Relaxed crystal structures

LuNpN2 (R-3m), relaxed in r2SCAN:
{"group": "R-3m", "cell": {"a": 3.407, "c": 16.965}, "sites": [["Lu", "3a", 0, 0, 0], ["Np", "3b", 0, 0, 0.5], ["N", "6c", 0, 0, 0.2532]]}

AlVN2 (P63/mmc), relaxed in r2SCAN:
{"group": "P6_3/mmc", "cell": {"a": 2.797, "c": 9.789}, "sites": [["Al", "2a", 0, 0, 0], ["V", "2d", "2/3", "1/3", 0.25], ["N", "4f", "1/3", "2/3", 0.1173]]}

TiVN2 (F-43m), no spin, relaxed in r2SCAN:
{"group": "F-43m", "cell": {"a": 8.34}, "sites": [["V", "16e", 0.3851, 0.3851, 0.3851], ["Ti", "16e", 0.8752, 0.8752, 0.8752], ["N", "16e", 0.627, 0.627, 0.627], ["N", "16e", 0.1267, 0.1267, 0.1267]]}

VBN2 (R3m), relaxed in r2SCAN:
{"group": "R3m", "cell": {"a": 2.656, "c": 14.503}, "sites": [["V", "3a", 0, 0, 0.7611], ["B", "3a", 0, 0, 0.2781], ["N", "3a", 0, 0, -0.0149], ["N", "3a", 0, 0, 0.1766]]}
